Relaxed structures from a DFT study of these cases:
- an O vacancy with added S near the interface of amorphous HfO2 on amorphous InGa3Zn2O8
- an O vacancy near the interface of amorphous HfO2 on amorphous InGa3Zn2O8

They can include metastable forms and reference structures, such as a clean host or a free molecule. Learned potentials proposed many of the starting structures, and made any amorphous part.

A periodic cell (Ga30Hf40In10O159SZn20, charge +2), relaxed in r2SCAN:
260
Lattice="11 0 0 0 11 0 0 0 25.96" pbc="T T T"
O 6.322 8.379 0.01
Ga 0.857 4.828 0.238
O 0.609 1.299 0.361
Ga 1.823 9.325 0.562
O 4.509 5.731 0.729
O 4.291 10.976 0.658
O 0.625 7.952 0.769
O 3.471 8.455 0.918
Zn 4.765 1.877 1.012
O 10.262 5.804 0.957
In 9.697 2.444 1.087
O 7.684 9.957 1.352
Zn 7.268 0.852 1.748
O 1.833 5.493 1.711
O 7.183 5.87 1.721
Zn 7.094 7.97 1.804
In 9.774 9.839 1.846
O 1.009 10.336 1.918
Ga 1.379 1.288 2.116
Zn 5.749 4.558 2.149
Ga 4.509 9.768 2.104
O 3.139 2.009 2.164
O 6.225 2.603 2.151
Ga 0.502 6.766 2.286
O 9.078 7.785 2.309
O 0.571 3.035 2.35
O 9.324 0.874 2.47
In 3.458 6.763 2.474
O 8.873 3.712 2.559
Ga 8.89 5.589 2.554
Zn 2.639 3.821 2.696
O 5.24 8.068 2.846
O 5.756 0.052 3
O 1.689 7.863 3.167
O 4.241 4.887 3.364
O 3.326 10.163 3.461
O 10.581 5.784 3.568
Zn 4.035 1.002 3.705
Zn 7.568 2.831 3.663
Ga 1.488 9.676 3.723
Ga 0.17 4.058 3.875
O 1.165 0.765 4.038
O 10.295 9.662 3.992
O 8.162 6.064 4.299
In 10.078 0.807 4.506
In 9.062 7.958 4.471
Ga 6.746 10.664 4.484
O 1.899 4.244 4.555
Ga 5.481 7.871 4.689
O 7.112 8.896 4.67
O 3.479 6.888 4.835
O 8.008 1.013 4.919
O 10.231 2.959 5.012
O 6.575 3.594 5.07
Ga 3.464 5.04 5.142
O 3.682 1.993 5.248
Ga 7.225 5.19 5.588
O 1.621 9.35 5.581
O 5.898 6.439 5.727
O 5.889 0.258 5.994
In 1.895 1.291 5.997
Ga 2.755 8.037 6.053
Zn 5.063 2.914 6.159
O 4.564 8.715 6.282
O 9.732 7.93 6.429
O 10.83 0.355 6.545
Zn 0.006 9.349 6.65
Ga 7.476 1.168 6.771
Ga 10.403 3.399 6.784
O 4.048 4.544 6.825
Ga 4.733 10.392 7.083
O 10.595 5.172 7.153
O 1.032 2.686 7.312
O 7.995 5.149 7.293
O 3.044 0.063 7.368
Zn 5.598 7.297 7.376
O 9.074 2.303 7.546
Ga 9.199 6.563 7.523
O 6.301 2.364 7.553
O 2.054 7.417 7.638
O 8.332 10.751 7.737
Zn 1.034 5.815 8.116
Ga 9.931 0.652 8.203
O 7.39 7.642 8.193
O 0.407 9.841 8.627
O 5.762 10.298 8.602
Ga 4.227 4.681 8.733
In 7.704 3.565 8.814
Ga 7.474 9.422 8.776
O 4.532 6.703 8.882
Ga 2.2 10.385 8.857
Zn 1.753 2.694 9.006
Zn 5.493 1.529 9.137
O 3.764 2.894 9.115
O 10.283 6.933 9.093
Ga 2.817 7.415 9.381
O 6.009 4.664 9.493
O 3.433 9.189 9.523
O 2.379 5.478 9.558
O 7.238 1.859 9.924
Ga 10.748 8.692 9.949
O 1.972 0.805 9.957
O 9.951 0.993 10.05
In 6.398 6.655 9.986
O 8.967 9.312 10.091
O 9.232 4.07 10.21
Ga 9.769 5.785 10.465
O 6.454 8.78 10.486
Ga 4.889 9.882 10.548
O 1.342 7.86 10.582
O 4.829 0.69 10.711
O 1.249 3.164 10.804
Ga 8.286 0.924 10.994
O 8.302 6.746 11.04
Zn 0.522 0.459 11.117
In 3.371 2.066 11.115
Ga 1.936 4.856 11.396
O 3.687 4.118 11.646
Ga 7.983 8.872 11.627
O 0.079 5.39 11.673
O 0.102 9.646 11.843
In 10.271 3.093 11.902
O 5.573 6.593 11.985
O 7.591 10.625 12.199
O 4.434 9.365 12.288
O 8.61 1.854 12.55
Ga 1.194 8.118 12.463
Ga 4.891 5.027 12.576
Zn 7.561 6.181 12.714
O 2.205 6.41 12.786
O 0.231 1.327 12.871
O 3.083 1.195 12.972
S 6.967 4.088 13.222
Zn 5.678 8.269 13.175
O 1.424 3.841 13.34
O 7.707 8.028 13.292
O 10.675 7.477 13.422
Zn 10.392 10.525 13.413
Zn 3.436 10.354 13.512
O 9.768 4.178 13.732
Hf 0.278 5.541 13.803
Hf 7.483 0.849 14.013
O 2.19 8.681 14.038
Hf 1.732 2.088 14.084
O 4.318 5.235 14.337
Hf 3.176 6.936 14.661
Zn 9.283 7.791 14.716
O 8.878 10.626 14.69
O 5.704 1.859 14.868
O 7.041 4.398 14.884
O 4.99 7.851 14.928
O 0.316 10.526 15.129
O 6.182 10.404 15.212
O 8.597 2.074 15.291
O 1.653 5.729 15.324
Hf 5.009 3.665 15.397
O 3.077 10.856 15.386
O 10.054 5.923 15.538
O 3.127 2.897 15.552
Hf 9.137 4.025 15.719
O 0.631 1.964 15.81
Hf 9.971 0.776 16.098
Hf 1.617 9.459 16.126
O 8.064 7.877 16.172
Hf 4.799 0.462 16.267
Hf 6.215 8.682 16.402
O 2.699 7.674 16.58
O 10.935 8.108 16.73
O 10.893 4.045 16.967
Hf 0.611 6.193 17.017
Hf 1.824 2.96 17.225
O 5.375 4.068 17.246
O 8.194 4.495 17.372
O 4.74 9.722 17.451
O 5.468 7.169 17.627
O 9.939 10.416 17.594
O 5.996 1.17 17.729
O 3.472 1.835 17.92
O 9.523 1.919 17.861
Hf 9.098 8.526 17.866
O 2.111 10.143 17.881
O 2.097 4.83 17.994
O 7.337 9.601 18.026
Hf 6.752 5.651 18.161
Hf 3.623 8.071 18.444
O 0.989 1.791 18.665
O 10.689 5.772 18.837
O 8.148 6.919 18.815
Hf 5.231 2.766 18.931
Hf 10.073 3.682 18.9
O 1.649 7.551 19.018
Hf 10.14 0.535 19.268
Hf 6.558 0.017 19.394
Hf 2.679 0.485 19.368
O 10.117 8.39 19.611
O 6.034 4.682 19.669
O 3.808 6.407 19.67
O 6.949 2.099 19.876
Hf 1.773 5.659 19.919
O 4.66 0.921 20.026
O 8.69 4.541 20.033
O 3.418 9.436 20.023
O 0.788 10.756 20.183
O 8.466 10.828 20.186
O 0.658 3.947 20.293
O 9.828 2.165 20.501
O 4.105 3.408 20.493
Hf 9.456 6.459 20.469
Hf 0.897 8.765 20.588
O 6.22 9.777 21.014
O 2.342 1.604 21.157
Hf 4.682 5.288 21.299
O 0.392 6.758 21.281
Hf 7.636 3.305 21.366
O 8.13 7.669 21.402
Hf 0.552 2.337 21.573
O 2.615 5.557 21.756
Hf 4.398 9.04 21.881
Hf 8.184 9.617 21.895
O 5.312 7.172 22.008
O 10.335 9.466 21.987
Hf 4.181 2.007 22.087
O 6.597 4.877 22.105
O 2.313 8.408 22.105
O 9.102 5.521 22.349
O 6.21 2.155 22.509
O 4.201 10.95 22.526
O 8.678 2.801 23.014
O 4.207 3.975 22.964
Hf 7.245 6.648 22.968
O 0.479 3.507 23.143
Hf 1.636 6.74 23.116
O 0.435 0.949 23.23
O 7.268 8.682 23.545
O 8.734 10.745 23.542
Hf 10.733 10.152 23.819
O 3.164 1.694 24.042
Hf 9.619 4.401 23.952
O 0.33 8.176 23.973
O 4.295 8.906 24.014
Hf 7.084 2.179 24.436
O 3.127 6.363 24.399
O 0.321 5.771 24.529
O 5.823 5.969 24.495
Hf 3.92 10.836 24.575
O 6.062 0.284 24.658
Hf 1.26 2.188 24.683
O 8.565 6.402 24.653
Hf 4.137 4.486 24.874
O 1.897 10.252 24.941
O 8.04 3.86 25.178
Hf 7.514 9.98 25.193
O 5.409 2.982 25.418
Hf 10.203 7.342 25.427
Hf 4.662 7.458 25.385
O 10.678 3.475 25.534
O 2.328 3.813 25.511
O 9.634 9.387 25.557
Zn 7.206 5.452 25.836
O 8.182 1.208 25.885

A periodic cell (Ga30Hf40In10O159SZn20), relaxed in r2SCAN:
260
Lattice="11 0 0 0 11 0 0 0 25.96" pbc="T T T"
O 6.308 8.394 0.022
Ga 0.884 4.836 0.215
O 0.627 1.312 0.35
Ga 1.834 9.331 0.546
O 4.526 5.736 0.743
O 4.281 10.984 0.653
O 0.605 7.989 0.789
O 3.475 8.451 0.916
Zn 4.777 1.883 0.984
O 10.287 5.812 0.958
In 9.721 2.448 1.073
O 7.709 9.957 1.347
Zn 7.288 0.858 1.713
O 1.849 5.503 1.7
O 7.195 5.868 1.705
Zn 7.109 7.966 1.793
In 9.802 9.835 1.821
O 1.044 10.353 1.909
Ga 1.404 1.298 2.098
O 6.239 2.618 2.131
Zn 5.732 4.571 2.093
Ga 4.519 9.767 2.08
O 3.163 2.022 2.156
O 0.597 3.044 2.345
Ga 0.52 6.773 2.279
O 9.088 7.786 2.304
O 9.355 0.876 2.456
Ga 8.911 5.607 2.52
In 3.477 6.767 2.476
O 8.909 3.723 2.56
Zn 2.651 3.832 2.691
O 5.252 8.077 2.853
O 5.773 0.06 2.955
O 1.708 7.868 3.162
O 4.256 4.889 3.369
O 3.356 10.159 3.458
Zn 7.573 2.845 3.627
O 10.597 5.799 3.569
Zn 4.048 1.001 3.689
Ga 1.51 9.684 3.711
Ga 0.177 4.066 3.861
O 1.195 0.773 4.026
O 10.326 9.662 3.964
O 8.161 6.092 4.247
Ga 6.771 10.661 4.426
In 10.11 0.81 4.488
In 9.104 7.961 4.467
O 1.906 4.253 4.553
Ga 5.495 7.902 4.697
O 7.144 8.902 4.658
O 3.467 6.886 4.844
O 8.036 0.996 4.891
O 10.276 2.961 5.018
O 6.599 3.583 5.062
Ga 3.47 5.043 5.143
O 3.688 1.981 5.239
Ga 7.211 5.215 5.505
O 1.65 9.373 5.569
O 5.893 6.457 5.714
O 5.882 0.259 5.917
In 1.91 1.271 6.005
Zn 5.079 2.892 6.137
Ga 2.77 8.051 6.058
O 4.584 8.707 6.288
O 9.772 7.928 6.429
O 10.856 0.343 6.516
Ga 7.492 1.093 6.731
Zn 0.064 9.331 6.687
Ga 10.481 3.407 6.79
O 4.089 4.525 6.805
Ga 4.746 10.399 7.051
O 7.959 5.215 7.201
O 10.528 5.172 7.22
O 1.075 2.654 7.345
O 3.061 0.066 7.39
Zn 5.645 7.25 7.414
O 6.327 2.303 7.522
O 9.115 2.312 7.514
Ga 9.118 6.645 7.579
O 2.024 7.493 7.639
O 8.374 10.749 7.729
Ga 9.982 0.647 8.18
Zn 0.916 5.941 8.152
O 7.42 7.652 8.198
O 5.836 10.376 8.508
In 7.703 3.619 8.568
O 0.433 9.881 8.649
Ga 4.226 4.689 8.713
Ga 7.464 9.426 8.806
O 4.525 6.683 8.884
Ga 2.235 10.432 8.92
Zn 5.628 1.414 9.127
Zn 1.785 2.656 9.079
O 3.778 2.924 9.159
O 10.2 6.978 9.161
O 6.029 4.654 9.43
Ga 2.813 7.441 9.382
O 2.299 5.537 9.484
O 3.468 9.204 9.53
O 2.057 0.846 10.048
O 10.039 0.976 10.01
O 7.342 1.973 9.953
Ga 10.713 8.77 10.002
O 8.909 9.422 10.127
In 6.36 6.614 10.155
O 8.849 4.27 10.284
O 6.389 8.808 10.453
Ga 9.556 5.936 10.62
O 1.336 7.9 10.581
O 4.894 0.64 10.677
O 0.955 3.276 10.689
Ga 4.841 9.837 10.69
Ga 8.415 0.847 10.942
Zn 0.594 0.506 11.2
In 3.603 2.132 11.201
Ga 1.713 4.948 11.231
O 8.167 6.93 11.168
Zn 7.499 3.448 11.404
O 3.333 4.185 11.625
O 10.947 5.467 11.691
Ga 7.89 8.853 11.676
O 0.056 9.648 11.828
O 5.245 6.574 11.913
In 10.408 3.097 12.129
O 7.584 10.739 12.175
O 8.611 2.039 12.388
O 4.43 9.321 12.392
Ga 4.636 5.025 12.53
Ga 1.124 8.112 12.49
S 5.825 3.13 12.742
O 2.057 6.419 12.815
O 3.032 1.146 12.926
O 0.211 1.228 12.968
Zn 5.665 8.03 13.185
O 1.138 3.739 13.431
O 7.558 8.297 13.379
Zn 10.314 10.442 13.447
O 10.591 7.513 13.467
Zn 3.422 10.318 13.591
O 9.518 4.336 13.681
Hf 0.155 5.57 13.853
Hf 7.323 0.876 14.068
O 2.107 8.712 14.065
Hf 1.781 2.034 14.174
O 4.232 5.289 14.32
Zn 8.976 7.668 14.519
Hf 3.098 6.954 14.662
O 8.79 10.747 14.672
O 4.886 7.9 14.952
O 5.695 1.884 15.175
O 0.192 10.458 15.167
O 6.114 10.471 15.207
O 8.509 2.174 15.267
O 1.585 5.734 15.315
Hf 5.115 3.788 15.371
O 2.971 10.939 15.394
O 3.107 2.965 15.532
Hf 8.77 4.195 15.622
O 6.907 4.882 15.588
O 9.981 5.908 15.612
O 0.669 1.866 15.867
Hf 9.912 0.835 16.083
O 8.015 7.878 16.158
Hf 1.512 9.43 16.163
Hf 6.174 8.712 16.35
Hf 4.687 0.522 16.36
O 2.659 7.668 16.59
O 10.939 8.074 16.809
O 10.97 4.015 16.985
Hf 0.583 6.136 17.034
Hf 1.832 2.975 17.227
O 5.181 4.019 17.312
O 4.706 9.718 17.444
O 8.395 4.308 17.628
O 5.464 7.173 17.592
O 9.899 10.394 17.554
O 6.011 1.127 17.785
Hf 9.066 8.482 17.827
O 3.488 1.75 17.886
O 9.528 1.842 17.868
Hf 6.756 5.554 17.902
O 2.089 10.112 17.904
O 2.134 4.852 18.001
O 7.307 9.571 18.037
Hf 3.64 8.056 18.41
O 1.026 1.758 18.688
O 8.158 6.811 18.726
Hf 10.022 3.647 18.817
Hf 5.256 2.748 18.927
O 10.713 5.758 18.875
O 1.671 7.546 19.059
Hf 10.166 0.473 19.245
Hf 2.679 0.456 19.371
Hf 6.572 10.988 19.397
O 6.123 4.679 19.563
O 10.09 8.383 19.604
O 3.841 6.398 19.651
O 6.972 2.071 19.889
Hf 1.778 5.635 19.913
O 3.474 9.421 20.013
O 4.659 0.924 20.058
O 8.819 4.502 20.197
O 0.808 10.72 20.209
O 8.477 10.797 20.183
O 0.711 3.925 20.292
Hf 9.436 6.448 20.445
O 9.85 2.103 20.472
O 4.134 3.42 20.475
Hf 0.88 8.727 20.568
O 6.223 9.777 21.044
O 2.354 1.588 21.165
Hf 4.727 5.306 21.213
Hf 7.639 3.293 21.332
O 0.383 6.743 21.299
O 8.081 7.667 21.359
Hf 0.559 2.344 21.514
O 2.655 5.579 21.746
Hf 4.405 9.033 21.861
Hf 8.184 9.604 21.879
O 5.315 7.173 22.014
O 10.315 9.441 21.994
Hf 4.193 1.999 22.055
O 6.615 4.887 22.062
O 2.313 8.416 22.098
O 9.113 5.628 22.431
O 6.213 2.142 22.529
O 4.208 10.944 22.529
O 4.224 3.974 22.933
O 8.689 2.814 22.992
Hf 7.257 6.652 22.96
O 0.466 3.497 23.129
Hf 1.651 6.747 23.086
O 0.442 0.943 23.228
O 8.726 10.754 23.537
O 7.282 8.676 23.551
Hf 10.728 10.157 23.797
Hf 9.643 4.396 23.922
O 3.175 1.7 24.04
O 0.357 8.187 23.98
O 4.298 8.903 24.018
Hf 7.101 2.183 24.416
O 3.127 6.358 24.409
O 0.336 5.779 24.524
O 5.821 5.961 24.49
Hf 3.926 10.838 24.559
O 6.075 0.287 24.679
Hf 1.267 2.191 24.653
O 8.543 6.46 24.71
Hf 4.148 4.483 24.818
O 1.914 10.258 24.935
O 8.057 3.869 25.153
Hf 7.525 9.972 25.181
O 5.428 2.994 25.408
Hf 10.217 7.344 25.41
Hf 4.663 7.451 25.372
O 10.695 3.49 25.532
O 2.343 3.817 25.492
O 9.644 9.398 25.546
Zn 7.213 5.45 25.82
O 8.208 1.225 25.883

A periodic cell (Ga30Hf40In10O159SZn20), relaxed in r2SCAN:
260
Lattice="11 0 0 0 11 0 0 0 25.96" pbc="T T T"
O 6.314 8.381 0.018
Ga 0.877 4.831 0.219
O 0.62 1.308 0.352
Ga 1.832 9.328 0.554
O 4.525 5.734 0.739
O 4.291 10.981 0.656
O 0.605 7.985 0.786
O 3.477 8.453 0.917
Zn 4.774 1.883 0.992
O 10.283 5.814 0.957
In 9.709 2.451 1.078
O 7.701 9.957 1.345
Zn 7.283 0.857 1.727
O 1.848 5.505 1.696
O 7.19 5.871 1.721
Zn 7.103 7.971 1.801
In 9.79 9.836 1.832
O 1.031 10.35 1.912
Ga 1.394 1.3 2.099
O 6.235 2.617 2.138
Zn 5.736 4.569 2.118
Ga 4.52 9.773 2.092
O 3.153 2.023 2.154
O 0.587 3.048 2.34
Ga 0.517 6.772 2.278
O 9.076 7.787 2.322
O 9.341 0.879 2.462
Ga 8.9 5.614 2.548
In 3.476 6.773 2.472
O 8.901 3.729 2.563
Zn 2.646 3.834 2.688
O 5.254 8.084 2.856
O 5.773 0.064 2.977
O 1.704 7.871 3.163
O 4.245 4.899 3.365
O 3.344 10.174 3.457
Zn 7.571 2.857 3.646
O 10.593 5.802 3.567
Zn 4.052 1.012 3.693
Ga 1.499 9.688 3.712
Ga 0.166 4.069 3.859
O 1.174 0.782 4.022
O 10.309 9.672 3.976
O 8.169 6.085 4.292
In 10.091 0.818 4.503
O 1.895 4.27 4.541
In 9.086 7.97 4.486
Ga 6.768 10.688 4.462
Ga 5.496 7.904 4.703
O 7.135 8.924 4.67
O 3.487 6.907 4.837
O 8.024 1.039 4.909
O 10.254 2.975 5.018
O 6.572 3.625 5.046
Ga 3.457 5.06 5.135
O 3.676 2.021 5.221
Ga 7.224 5.216 5.575
O 1.629 9.377 5.566
O 5.92 6.485 5.748
O 5.877 0.306 5.939
In 1.895 1.31 5.981
Ga 2.774 8.073 6.046
Zn 5.065 2.927 6.138
O 4.579 8.741 6.275
O 9.761 7.942 6.444
O 10.85 0.375 6.54
Zn 0.038 9.363 6.685
Ga 7.482 1.175 6.766
Ga 10.436 3.441 6.787
O 4.059 4.561 6.802
Ga 4.743 10.427 7.051
O 10.547 5.207 7.202
O 1.062 2.712 7.299
O 7.974 5.186 7.277
O 3.049 0.094 7.357
Zn 5.658 7.316 7.425
O 6.302 2.379 7.525
O 9.1 2.357 7.55
Ga 9.121 6.641 7.586
O 2.04 7.507 7.63
O 8.366 10.777 7.701
Zn 0.96 5.943 8.118
Ga 9.945 0.696 8.199
O 7.434 7.684 8.22
O 5.804 10.37 8.527
Ga 4.242 4.739 8.703
O 0.43 9.867 8.65
In 7.671 3.615 8.767
Ga 7.473 9.477 8.804
O 4.544 6.753 8.888
Ga 2.225 10.437 8.872
Zn 1.841 2.668 8.98
Zn 5.567 1.473 9.123
O 3.804 2.955 9.133
O 10.227 6.97 9.158
O 6.004 4.726 9.437
Ga 2.835 7.478 9.367
O 2.353 5.56 9.47
O 3.456 9.24 9.524
O 7.34 1.837 9.821
O 2.025 0.847 9.996
O 10.057 1.036 10.034
Ga 10.711 8.737 9.978
In 6.397 6.664 10.149
O 8.931 9.434 10.107
O 8.886 4.263 10.418
O 6.416 8.859 10.472
Ga 9.611 5.943 10.623
O 1.347 7.883 10.583
Ga 4.853 9.893 10.649
O 4.825 0.695 10.669
O 1.225 3.269 10.697
Ga 8.389 1.005 10.983
Zn 0.59 0.361 11.13
In 3.488 2.166 11.164
Ga 1.84 5.031 11.238
O 8.218 6.941 11.185
O 3.425 4.21 11.68
O 0.008 5.375 11.662
Ga 7.927 8.917 11.66
O 0.011 9.589 11.831
O 5.304 6.598 11.926
In 10.613 2.993 11.959
Zn 8.007 3.97 12.199
O 7.607 10.827 12.204
O 8.803 2.1 12.417
O 4.432 9.348 12.353
Ga 4.781 5.014 12.532
Ga 1.123 8.101 12.489
S 6.032 3.186 12.734
O 2.054 6.394 12.794
O 0.349 1.125 12.911
O 3.159 1.225 12.972
Zn 5.676 8.084 13.162
O 7.575 8.364 13.356
Zn 10.304 10.462 13.441
O 1.007 3.651 13.509
O 10.594 7.469 13.451
O 9.3 4.519 13.583
Zn 3.45 10.344 13.562
Hf 0.131 5.528 13.827
O 2.117 8.695 14.047
Hf 7.297 0.842 14.095
Hf 1.801 1.949 14.212
O 4.253 5.28 14.304
Zn 8.977 7.685 14.478
Hf 3.109 6.933 14.642
O 8.79 10.745 14.696
O 4.893 7.898 14.929
O 5.657 1.854 15.163
O 0.183 10.436 15.163
O 6.117 10.456 15.204
O 8.518 2.185 15.265
O 1.581 5.723 15.278
Hf 5.093 3.76 15.354
O 2.946 10.965 15.355
O 3.09 2.975 15.539
Hf 8.725 4.197 15.626
O 6.88 4.897 15.618
O 10.011 5.833 15.612
O 0.682 1.812 15.907
Hf 9.91 0.823 16.101
O 8.03 7.864 16.129
Hf 1.503 9.402 16.15
Hf 6.178 8.686 16.34
Hf 4.669 0.5 16.37
O 2.662 7.642 16.573
O 10.942 8.043 16.792
O 10.993 3.979 17.008
Hf 0.599 6.102 17.019
Hf 1.835 2.958 17.244
O 5.182 3.981 17.303
O 4.7 9.692 17.417
O 8.395 4.295 17.621
O 5.463 7.154 17.579
O 9.908 10.373 17.561
O 6.011 1.103 17.778
Hf 9.069 8.458 17.816
O 3.49 1.716 17.88
O 9.519 1.821 17.883
Hf 6.74 5.534 17.895
O 2.102 10.094 17.88
O 2.148 4.848 17.995
O 7.307 9.548 18.026
Hf 3.634 8.04 18.403
O 1.029 1.734 18.705
O 8.152 6.793 18.711
Hf 10.025 3.628 18.822
Hf 5.257 2.728 18.927
O 10.713 5.745 18.866
O 1.67 7.538 19.057
Hf 10.169 0.452 19.255
Hf 2.681 0.429 19.374
Hf 6.576 10.971 19.396
O 6.114 4.66 19.558
O 3.841 6.386 19.646
O 10.083 8.363 19.597
O 6.975 2.054 19.886
Hf 1.775 5.625 19.909
O 3.489 9.408 20.002
O 4.661 0.908 20.054
O 8.812 4.484 20.189
O 0.816 10.688 20.201
O 8.477 10.78 20.182
O 0.713 3.911 20.282
Hf 9.428 6.43 20.435
O 9.854 2.085 20.482
O 4.129 3.403 20.472
Hf 0.868 8.702 20.573
O 6.224 9.764 21.042
O 2.355 1.566 21.165
Hf 4.723 5.291 21.211
Hf 7.637 3.277 21.337
O 0.376 6.723 21.297
O 8.079 7.651 21.354
Hf 0.565 2.336 21.518
O 2.651 5.566 21.741
Hf 4.404 9.02 21.861
Hf 8.182 9.588 21.881
O 5.312 7.159 22.012
O 10.313 9.429 21.992
Hf 4.191 1.986 22.058
O 6.611 4.873 22.057
O 2.314 8.399 22.089
O 9.106 5.609 22.422
O 6.211 2.131 22.526
O 4.206 10.931 22.529
O 4.222 3.965 22.933
O 8.684 2.805 22.999
Hf 7.254 6.637 22.959
O 0.464 3.49 23.128
Hf 1.651 6.733 23.087
O 0.441 0.934 23.228
O 7.283 8.662 23.55
O 8.726 10.742 23.536
Hf 10.726 10.148 23.799
Hf 9.636 4.392 23.927
O 3.172 1.69 24.039
O 0.359 8.179 23.977
O 4.297 8.894 24.017
Hf 7.097 2.177 24.422
O 3.129 6.351 24.404
O 0.333 5.77 24.521
O 5.824 5.952 24.49
Hf 3.927 10.829 24.563
O 6.074 0.278 24.672
Hf 1.264 2.184 24.656
O 8.547 6.443 24.704
Hf 4.147 4.476 24.821
O 1.914 10.253 24.94
O 8.051 3.865 25.159
Hf 7.523 9.964 25.181
O 5.423 2.984 25.407
Hf 10.217 7.337 25.409
Hf 4.665 7.444 25.375
O 10.69 3.484 25.532
O 2.339 3.812 25.491
O 9.641 9.39 25.548
Zn 7.215 5.45 25.834
O 8.201 1.22 25.885
